Relaxed structures: Ag3Cd2BiO6

In Ag3Cd2BiO6, every Bi atom was replaced by P, As or Sb. Each began in the structure of Ag3Cd2BiO6, and the atoms and the lattice relaxed within its symmetry.

Ag3Cd2BiO6 (C2/m), relaxed in PBEsol:
{"group": "C2/m", "cell": {"a": 5.821, "b": 10.129, "c": 6.637, "beta": 107.7}, "sites": [["Ag", "2a", 0, 0, 0], ["Ag", "4g", 0, 0.3505, 0], ["Bi", "2d", 0, 0.5, 0.5], ["Cd", "4h", 0, 0.1669, 0.5], ["O", "4i", 0.1257, 0, 0.3234], ["O", "8j", 0.0945, 0.344, 0.3232]]}

Ag3Cd2BiO6 (C2/m), relaxed in HSE06:
{"group": "C2/m", "cell": {"a": 5.861, "b": 10.182, "c": 6.66, "beta": 107.72}, "sites": [["Ag", "2a", 0, 0, 0], ["Ag", "4g", 0, 0.349, 0], ["Bi", "2d", 0, 0.5, 0.5], ["Cd", "4h", 0, 0.1668, 0.5], ["O", "4i", 0.1341, 0, 0.3266], ["O", "8j", 0.0926, 0.3471, 0.3267]]}

Ag3Cd2PO6 (C2/m), relaxed in PBEsol:
{"group": "C2/m", "cell": {"a": 5.488, "b": 9.571, "c": 6.356, "beta": 108.31}, "sites": [["Ag", "2a", 0, 0, 0], ["Ag", "4g", 0, 0.3559, 0], ["Cd", "4h", 0, 0.1668, 0.5], ["O", "4i", 0.1789, 0, 0.339], ["O", "8j", 0.0718, 0.3681, 0.339], ["P", "2d", 0, 0.5, 0.5]]}

Ag3Cd2PO6 (C2/m), relaxed in HSE06:
{"group": "C2/m", "cell": {"a": 5.523, "b": 9.61, "c": 6.376, "beta": 108.18}, "sites": [["Ag", "2a", 0, 0, 0], ["Ag", "4g", 0, 0.3548, 0], ["Cd", "4h", 0, 0.1668, 0.5], ["O", "4i", 0.1827, 0, 0.3399], ["O", "8j", 0.0721, 0.3694, 0.3405], ["P", "2d", 0, 0.5, 0.5]]}

Ag3Cd2AsO6 (C2/m), relaxed in PBEsol:
{"group": "C2/m", "cell": {"a": 5.579, "b": 9.753, "c": 6.47, "beta": 108.1}, "sites": [["Ag", "2a", 0, 0, 0], ["Ag", "4g", 0, 0.3561, 0], ["As", "2d", 0, 0.5, 0.5], ["Cd", "4h", 0, 0.167, 0.5], ["O", "4i", 0.1605, 0, 0.3333], ["O", "8j", 0.0779, 0.3602, 0.333]]}

Ag3Cd2SbO6 (C2/m), relaxed in PBEsol:
{"group": "C2/m", "cell": {"a": 5.715, "b": 9.97, "c": 6.579, "beta": 107.86}, "sites": [["Ag", "2a", 0, 0, 0], ["Ag", "4g", 0, 0.3539, 0], ["Cd", "4h", 0, 0.167, 0.5], ["O", "4i", 0.1422, 0, 0.3278], ["O", "8j", 0.0864, 0.3518, 0.3277], ["Sb", "2d", 0, 0.5, 0.5]]}

Ag3Cd2SbO6 (C2/m), relaxed in HSE06:
{"group": "C2/m", "cell": {"a": 5.762, "b": 10.018, "c": 6.598, "beta": 107.76}, "sites": [["Ag", "2a", 0, 0, 0], ["Ag", "4g", 0, 0.3516, 0], ["Cd", "4h", 0, 0.1668, 0.5], ["O", "4i", 0.1482, 0, 0.3296], ["O", "8j", 0.086, 0.3538, 0.3299], ["Sb", "2d", 0, 0.5, 0.5]]}

Ag3Cd2SbO6 (C2/m), held on the lattice of Ag3Cd2BiO6, relaxed in r2SCAN:
{"group": "C2/m", "cell": {"a": 5.834, "b": 10.141, "c": 6.686, "beta": 107.79}, "sites": [["Ag", "2a", 0, 0, 0], ["Ag", "4g", 0, 0.3553, 0], ["Cd", "4h", 0, 0.1668, 0.5], ["O", "4i", 0.1483, 0, 0.33], ["O", "8j", 0.0864, 0.3541, 0.3304], ["Sb", "2d", 0, 0.5, 0.5]]}

Ag3Cd2SbO6 (C2/m), held on the lattice of Ag3Cd2BiO6, relaxed in PBEsol:
{"group": "C2/m", "cell": {"a": 5.821, "b": 10.129, "c": 6.637, "beta": 107.71}, "sites": [["Ag", "2a", 0, 0, 0], ["Ag", "4g", 0, 0.3569, 0], ["Cd", "4h", 0, 0.1668, 0.5], ["O", "4i", 0.1454, 0, 0.3286], ["O", "8j", 0.0877, 0.3529, 0.3291], ["Sb", "2d", 0, 0.5, 0.5]]}

Ag3Cd2SbO6 (C2/m), held on the lattice of Ag3Cd2BiO6, relaxed in HSE06:
{"group": "C2/m", "cell": {"a": 5.861, "b": 10.181, "c": 6.661, "beta": 107.72}, "sites": [["Ag", "2a", 0, 0, 0], ["Ag", "4g", 0, 0.3543, 0], ["Cd", "4h", 0, 0.1668, 0.5], ["O", "4i", 0.151, 0, 0.3306], ["O", "8j", 0.0866, 0.355, 0.3312], ["Sb", "2d", 0, 0.5, 0.5]]}
